Relaxed crystal structures

CaPd2Sn (P63/mmc), relaxed in r2SCAN:
{"group": "P6_3/mmc", "cell": {"a": 4.571, "c": 9.133}, "sites": [["Ca", "2c", "1/3", "2/3", 0.25], ["Pd", "4f", "1/3", "2/3", 0.5734], ["Sn", "2a", 0, 0, 0]]}

Ca4SnAs4 (P-43n), relaxed in r2SCAN:
{"group": "P-43n", "cell": {"a": 12.507}, "sites": [["Ca", "8e", 0.3539, 0.3539, 0.3539], ["Ca", "24i", 0.3543, 0.1354, 0.0961], ["Sn", "2a", 0, 0, 0], ["Sn", "6c", 0.25, 0.5, 0], ["As", "8e", 0.1188, 0.1188, 0.1188], ["As", "24i", 0.1169, 0.3625, 0.373]]}

Ca4SnAs4 (P-421c), relaxed in r2SCAN:
{"group": "P-42_1c", "cell": {"a": 8.247, "c": 7.372}, "sites": [["Ca", "8e", 0.1931, 0.6078, 0.0286], ["Sn", "2a", 0, 0, 0], ["As", "8e", 0.0978, 0.2533, 0.1957]]}

Ca4SnAs4 (P21), relaxed in r2SCAN:
{"group": "P2_1", "cell": {"a": 8.139, "b": 8.159, "c": 7.327, "beta": 100.53}, "sites": [["Ca", "2a", 0.8942, 0.6078, 0.7403], ["Ca", "2a", 0.5128, 0.3814, 0.7743], ["Ca", "2a", 0.3125, 0.7585, 0.6641], ["Ca", "2a", 0.1148, 0.1634, 0.753], ["Sn", "2a", 0.7046, -0.0075, 0.7622], ["As", "2a", 0.843, 0.2507, 0.9569], ["As", "2a", 0.6308, 0.729, 0.9331], ["As", "2a", 0.8983, 0.9395, 0.5047], ["As", "2a", 0.4231, 0.0813, 0.555]]}

Ca5Sn2As6 (Pbam), relaxed in r2SCAN:
{"group": "Pbam", "cell": {"a": 11.431, "b": 14.183, "c": 4.146}, "sites": [["Ca", "2a", 0, 0, 0], ["Ca", "4g", 0.3397, 1.0137, 0], ["Ca", "4g", 0.0711, 0.2488, 0], ["Sn", "4h", 0.3213, 0.2251, 0.5], ["As", "4h", 0.1511, 0.0988, 0.5], ["As", "4h", 0.4974, 0.1108, 0.5], ["As", "4g", 0.3165, 0.3412, 0]]}

Ca4SnAs4 (P-421c), relaxed in r2SCANh:
{"group": "P-42_1c", "cell": {"a": 8.246, "c": 7.375}, "sites": [["Ca", "8e", 0.1934, 0.6079, 0.0285], ["Sn", "2a", 0, 0, 0], ["As", "8e", 0.097, 0.2521, 0.1954]]}

Ca4SnAs4 (P212121), relaxed in r2SCAN:
{"group": "P2_12_12_1", "cell": {"a": 8.161, "b": 8.242, "c": 13.917}, "sites": [["Ca", "4a", 0.8461, 0.5769, 0.3816], ["Ca", "4a", 0.4439, 0.3479, 0.3726], ["Ca", "4a", 0.2786, 0.7272, 0.3337], ["Ca", "4a", 0.0746, 0.1152, 0.3816], ["Sn", "4a", 0.6598, 0.9576, 0.3804], ["As", "4a", 0.7587, 0.235, 0.4536], ["As", "4a", 0.5587, 0.7139, 0.4911], ["As", "4a", 0.8888, 0.905, 0.2448], ["As", "4a", 0.4044, 0.0423, 0.2785]]}

Ca4SnAs4 (Cc), relaxed in r2SCAN:
{"group": "Cc", "cell": {"a": 11.602, "b": 11.506, "c": 7.355, "beta": 97.56}, "sites": [["Ca", "4a", 0.284, 0.1371, 0.003], ["Ca", "4a", 0.6957, 0.3343, 0.98], ["Ca", "4a", 0.8909, 0.9302, 0.9001], ["Ca", "4a", 0.0968, 0.5169, -0.0228], ["Sn", "4a", -0.0144, 0.2256, -0.0351], ["As", "4a", 0.9216, 0.398, 0.1757], ["As", "4a", 0.0768, 0.0472, 0.1563], ["As", "4a", 0.1408, 0.3106, 0.7682], ["As", "4a", 0.7938, 0.1535, 0.7571]]}

Ca5Sn2As6 (P2/m), relaxed in r2SCAN:
{"group": "P2/m", "cell": {"a": 12.251, "b": 4.155, "c": 7.23, "beta": 113.52}, "sites": [["Ca", "1a", 0, 0, 0], ["Ca", "1c", 0, 0, 0.5], ["Ca", "1g", 0.5, 0, 0.5], ["Ca", "2m", 0.3322, 0, 0.8588], ["Sn", "2n", 0.259, 0.5, 0.2095], ["As", "2m", 0.2191, 0, 0.4016], ["As", "2n", 0.4643, 0.5, 0.1786], ["As", "2n", 0.1204, 0.5, 0.8224]]}

Ca5Sn2As6 (C2/m), relaxed in r2SCAN:
{"group": "C2/m", "cell": {"a": 7.762, "b": 12.999, "c": 7.284, "beta": 92.76}, "sites": [["Ca", "4g", 0, 0.2232, 0], ["Ca", "4h", 0, 0.1725, 0.5], ["Ca", "2d", 0, 0.5, 0.5], ["Sn", "4i", 0.198, 0, 0.133], ["As", "4i", 0.135, 0, 0.7731], ["As", "8j", 0.3098, 0.1686, 0.2736]]}
